Relaxed crystal structures

KNd2NbO6 (P21/c), relaxed in r2SCAN:
{"group": "P2_1/n", "cell": {"a": 5.7, "b": 6.18, "c": 8.781, "beta": 89.08}, "sites": [["K", "2c", 0, 0.5, 0], ["Nb", "2b", 0.5, 0, 0], ["Nd", "4e", 0.9926, 0.0232, 0.2172], ["O", "4e", 0.1378, 0.3496, 0.3159], ["O", "4e", 0.645, 0.228, 0.1366], ["O", "4e", 0.1978, 0.1499, 0.9858]]}

CsNdO2 (P63/mmc), relaxed in r2SCAN:
{"group": "P6_3/mmc", "cell": {"a": 3.683, "c": 13.784}, "sites": [["Cs", "2c", "1/3", "2/3", 0.25], ["Nd", "2a", 0, 0, 0], ["O", "4f", "1/3", "2/3", 0.5854]]}

NaNdO2 (R-3m), relaxed in r2SCAN:
{"group": "R-3m", "cell": {"a": 3.57, "c": 16.624}, "sites": [["Na", "3a", 0, 0, 0], ["Nd", "3b", 0, 0, 0.5], ["O", "6c", 0, 0, 0.2401]]}
